Relaxed crystal structures

LuAsO4 (I41/amd), relaxed in PBE:
{"group": "I4_1/amd", "origin": 2, "cell": {"a": 7.05, "c": 6.29}, "sites": [["Lu", "4a", 0, 0.75, 0.125], ["As", "4b", 0, 0.25, 0.375], ["O", "16h", 0, 0.0678, 0.1957]]}

LuAlO3 (Cmcm), relaxed in PBE:
{"group": "Cmcm", "cell": {"a": 2.995, "b": 9.608, "c": 7.022}, "sites": [["Lu", "4c", 0, 0.2574, 0.25], ["Al", "4a", 0, 0, 0], ["O", "4c", 0, 0.928, 0.25], ["O", "8f", 0, 0.6324, 0.4454]]}

LuAlO3 (R3c), relaxed in PBE:
{"group": "R3c", "cell": {"a": 5.261, "c": 13.014}, "sites": [["Lu", "6a", 0, 0, 0.287], ["Al", "6a", 0, 0, 0.0179], ["O", "18b", 0.5913, 0.0088, 0.2595]]}
